Relaxed surfaces of SiBe7N6 (Pmm2)

Miller indices refer to the conventional cell with roughly a = 2.9 Å, b = 8.5 Å, c = 4.1 Å. A slab's termination, or an adsorbate's site, needn't be the most stable one. Unless it was free, the lattice is the bulk crystal's, which may come from another functional.

A (010) slab (28 Be, 24 N and 4 Si atoms), relaxed in r2SCAN:
56
Lattice="2.8178 0 0 0 8.2638 0 0 0 30.8126" pbc="T T F"
N 0 7.464 6.895
Be 1.409 8.127 6.852
Be 0 5.979 7.427
N 1.409 5.136 8.112
N 1.409 1.15 8.212
Be 0 1.947 8.318
Be 0 8.118 8.427
Be 0 4.334 8.577
N 0 3.002 9.663
Be 1.409 6.19 9.694
Be 1.409 2.005 9.849
N 0 7.148 9.754
N 1.409 0.925 11.145
Si 0 4.012 11.135
N 1.409 5.027 11.087
Si 0 8.137 11.144
Be 1.409 6.144 12.444
Be 1.409 2.012 12.473
N 0 3.025 12.566
N 0 7.157 12.592
Be 0 0.102 13.789
Be 0 4.237 13.771
N 1.409 1.141 13.979
N 1.409 5.262 13.956
Be 0 2.174 14.205
Be 0 6.313 14.174
Be 1.409 0.187 15.416
N 0 3.374 15.403
Be 1.409 4.319 15.397
N 0 7.506 15.41
Be 0 2.181 16.638
Be 0 6.306 16.608
N 1.409 5.273 16.833
N 1.409 1.13 16.856
Be 0 0.105 17.041
Be 0 4.234 17.024
N 0 3.025 18.221
N 0 7.157 18.247
Be 1.409 6.144 18.34
Be 1.409 2.012 18.369
N 1.409 0.895 19.725
Si 0 4.005 19.669
N 1.409 5.057 19.667
Si 0 8.144 19.677
Be 1.409 6.137 20.963
Be 1.409 2.058 21.119
N 0 3.016 21.058
N 0 7.134 21.15
Be 0 0.203 22.236
Be 0 3.986 22.386
Be 0 6.079 22.495
N 1.409 5.282 22.6
N 1.409 1.004 22.7
Be 0 1.847 23.386
N 0 3.333 23.918
Be 1.409 3.996 23.961

A (010) slab (14 Be, 12 N and 2 Si atoms), relaxed in r2SCAN with the first 14 atoms held:
28
Lattice="2.8178 0 0 0 4.1319 0 0 0 29.5979" pbc="T T F"
N 1.409 0.869 11.133
Si 0 3.967 11.133
Be 1.409 1.968 12.464
N 0 2.982 12.573
Be 0 0.062 13.777
N 1.409 1.094 13.971
Be 0 2.134 14.192
Be 1.409 0.144 15.406
N 0 3.331 15.406
Be 0 2.134 16.621
N 1.409 1.094 16.842
Be 0 0.062 17.036
N 0 2.982 18.24
Be 1.409 1.968 18.349
N 0 3.271 6.904
Be 1.409 3.924 6.852
Be 0 1.903 7.718
N 1.409 1.018 8.167
Be 0 4.047 8.466
N 0 2.959 9.743
Be 1.409 1.974 9.751
N 1.409 0.867 19.693
Si 0 3.966 19.662
Be 1.409 1.97 20.99
N 0 2.977 21.144
Be 0 0.089 22.301
N 1.409 1.079 22.512
Be 0 2.01 22.627

A (101) slab (35 Be, 30 N and 5 Si atoms), relaxed in r2SCAN with the first 25 atoms held:
70
Lattice="5.0013 0 0 0 8.5463 0 0 0 25.3599" pbc="T T F"
N 3.338 0 10.807
N 0.876 1.44 10.833
N 0.876 7.106 10.833
N 3.524 2.838 10.934
N 3.524 5.709 10.934
N 1.165 4.273 11.03
Si 1.69 0 11.389
Be 4.246 1.331 11.426
Be 4.246 7.215 11.426
Be 1.877 2.644 11.516
Be 1.877 5.903 11.516
Be 3.589 3.058 12.684
Be 1.152 4.273 12.727
Be 3.589 5.488 12.684
N 1.75 0 13.135
N 4.29 1.44 13.161
N 4.29 7.106 13.161
N 1.936 2.838 13.262
N 1.936 5.709 13.262
N 4.578 4.273 13.358
Si 0.103 0 13.717
Be 2.658 1.331 13.754
Be 0.289 2.644 13.844
Be 0.289 5.903 13.844
Be 2.658 7.215 13.754
Be 4.27 1.445 7.888
Be 1.733 2.95 8.194
Be 4.432 4.282 8.236
Be 1.706 5.57 8.312
N 2.618 1.492 8.439
N 4.895 0.088 8.463
N 0.098 2.779 8.467
N 2.447 7.027 8.521
N 2.756 4.224 8.574
N 0.116 5.658 8.674
Be 0.78 7.268 9.015
Si 3.27 8.426 9.039
Be 0.906 1.24 9.14
Be 3.533 5.955 9.177
Be 3.428 2.709 9.284
Be 0.173 5.513 10.414
Be 0.16 3.047 10.499
Be 2.753 4.309 10.456
Be 2.003 3.056 15.122
Be 4.617 4.283 15.089
Be 1.971 5.451 15.136
N 2.694 1.45 15.533
N 0.369 2.813 15.473
N 0.33 5.742 15.492
N 2.664 7.103 15.543
N 0.133 8.54 15.481
N 2.986 4.259 15.77
Si 3.473 0.003 16.028
Be 0.987 7.136 16.011
Be 1.007 1.402 16.073
Be 3.854 2.786 16.256
Be 3.764 5.795 16.278
Be 2.777 4.127 17.628
N 3.505 0.026 17.862
N 0.961 1.391 17.92
Be 0.715 2.964 18.032
N 3.993 3.008 17.96
N 3.596 5.737 18.009
Si 1.823 0.038 18.18
Be 4.322 1.462 18.157
Be 4.379 7.105 18.222
N 1.017 7.162 18.208
N 1.299 4.37 18.336
Be 4.711 4.577 18.303
Be 1.938 5.812 18.367

A (031) slab (35 Be, 30 N and 5 Si atoms), relaxed in r2SCAN with the first 22 atoms held:
70
Lattice="2.8178 0 0 0 15.0563 0 0 0 24.6195" pbc="T T F"
Be 0 3.493 10.378
Be 1.409 5.946 10.594
Be 0 8.274 10.723
Be 0 10.205 11.551
Be 1.409 12.519 11.552
Si 0 14.921 11.591
Be 1.409 2.376 11.706
Be 0 4.953 11.888
N 1.409 0.716 12.178
N 0 3.272 12.192
N 0 13.292 12.217
N 1.409 5.913 12.315
N 1.409 10.944 12.296
N 0 8.57 12.403
Be 0 6.895 12.724
Be 1.409 9.348 12.939
Be 0 11.676 13.069
Be 1.409 0.865 13.898
Si 0 3.266 13.937
Be 0 13.606 13.896
Be 1.409 5.778 14.051
Be 0 8.355 14.234
Si 0 8.226 6.759
Be 0 3.291 7.039
Be 1.409 5.838 7.076
Be 1.409 10.79 7.23
Be 0 13.232 7.258
Be 0 0.192 7.446
N 1.409 4.21 7.413
N 1.409 9.1 7.385
N 1.409 14.216 7.417
N 0 6.559 7.465
N 0 11.575 7.511
N 0 1.827 7.681
Be 1.409 2.389 8.276
Be 0 4.85 8.383
Be 0 6.843 9.199
Be 1.409 9.176 9.208
Si 0 11.579 9.281
Be 1.409 14.16 9.299
Be 0 1.478 9.538
N 0 9.908 9.85
N 1.409 12.417 9.819
N 1.409 2.538 9.935
N 1.409 7.557 9.894
N 0 14.936 9.862
N 0 5.18 9.993
N 1.409 4.103 14.479
N 0 6.657 14.496
N 0 1.664 14.583
N 1.409 9.318 14.644
N 0 12.015 14.673
N 1.409 14.379 14.652
Be 0 10.368 15.189
Be 0 0.023 15.366
Be 1.409 12.672 15.372
Be 1.409 4.384 16.132
Be 0 1.925 16.274
Si 0 6.664 16.313
Be 1.409 9.139 16.71
N 0 4.995 16.76
N 1.409 7.493 16.809
N 0 10.133 16.876
N 0 0.335 17.068
N 1.409 2.669 17.144
Be 0 11.689 17.213
N 1.409 12.762 17.171
Be 0 13.735 17.306
Be 1.409 0.986 17.475
Be 0 3.593 17.487

A (132) slab (56 Be, 48 N and 8 Si atoms), relaxed in r2SCAN with the first 56 atoms held:
112
Lattice="6.988 0 0 -0.1707 9.9007 0 0 0 24.0644" pbc="T T F"
Si 4.448 1.749 9.737
N 6.195 1.749 9.738
Be 2.129 3.292 9.736
N 1.592 0.066 9.762
Be 6.845 0.153 9.831
N 3.865 3.393 9.778
Be 6.854 4.78 9.791
Be 5.636 8.074 9.793
N 1.612 4.948 9.888
N 3.885 8.268 9.9
Be 3.364 5.136 10.005
N 6.344 6.538 10.013
Be 1.051 6.574 9.952
Be 2.138 8.435 9.998
Si 2.175 0.908 11.175
N 3.923 0.908 11.176
Be 6.845 2.45 11.175
N 1.592 2.552 11.216
Be 4.581 3.939 11.229
Be 3.364 7.233 11.232
N 6.137 9.126 11.201
N 6.328 4.107 11.327
N 1.612 7.427 11.338
Be 4.402 9.212 11.269
Be 1.091 4.294 11.443
Be 5.767 5.733 11.39
Be 6.854 7.594 11.436
N 4.071 5.697 11.452
N 1.65 0.067 12.614
Si 6.891 0.067 12.614
Be 4.572 1.609 12.613
N 3.865 8.285 12.639
N 6.308 1.711 12.655
Be 2.309 3.098 12.667
Be 1.091 6.392 12.67
Be 2.129 8.371 12.707
N 4.055 3.266 12.765
Be 3.494 4.892 12.829
N 6.328 6.585 12.776
Be 5.807 3.453 12.882
N 1.799 4.856 12.89
Be 4.581 6.752 12.874
Be 2.3 0.768 14.051
N 4.036 0.87 14.093
Be 0.036 2.257 14.106
Be 5.807 5.55 14.108
N 1.592 7.444 14.077
Be 6.845 7.53 14.145
Si 4.448 9.127 14.052
N 6.195 9.126 14.052
N 1.783 2.425 14.203
N 4.055 5.744 14.214
Be 3.534 2.612 14.32
N 6.515 4.015 14.328
Be 1.222 4.05 14.267
Be 2.309 5.911 14.313
Be 0.337 0.758 6.656
N 6.223 1.818 6.835
N 3.816 3.383 6.802
Be 2.78 9.091 6.766
N 1.407 5.122 6.94
N 6.124 6.53 7.037
Be 4.447 6.554 7.01
N 1.431 9.809 6.956
Be 4.59 1.949 7.052
Si 2.235 3.646 7.106
Be 6.749 4.989 7.082
N 4.01 8.166 7.07
Be 0.783 6.686 7.235
Be 5.674 8.107 7.283
Be 4.415 4.092 8.247
Be 2.234 0.942 8.305
N 3.929 0.959 8.285
N 1.509 2.579 8.25
Si 6.742 2.562 8.271
Be 0.807 8.948 8.283
N 6.134 4.217 8.369
Be 2.155 5.707 8.386
N 3.872 5.788 8.42
Be 4.483 9.378 8.431
N 1.626 7.372 8.519
Be 3.353 7.456 8.534
N 6.137 9.015 8.506
Be 5.577 5.933 8.648
Be -0.148 9.868 15.446
Be 4.751 1.498 15.506
Si 2.158 8.288 15.497
N 3.891 8.283 15.495
N 1.743 0.014 15.557
N 1.83 4.992 15.625
Be 4.524 6.636 15.647
N 6.287 6.602 15.579
N 6.499 1.579 15.695
N 4.21 3.099 15.737
Be 3.524 4.631 15.71
Be 1.258 1.75 15.755
Be 5.878 3.302 15.771
Be 0.209 5.088 15.894
Si -0.052 7.668 16.712
Be 4.492 9.132 16.745
Be 2.398 6.018 16.817
Be 2.529 0.659 16.961
Be 3.5 2.359 16.981
N 3.973 5.722 16.982
N 1.597 7.501 16.957
N 6.131 9.086 17.001
N 4.219 0.785 17.062
Be 5.891 0.773 17.071
N 1.907 2.149 17.243
N 6.552 4.159 17.154
Be 0.85 3.292 17.387
Be 5.227 4.946 17.378
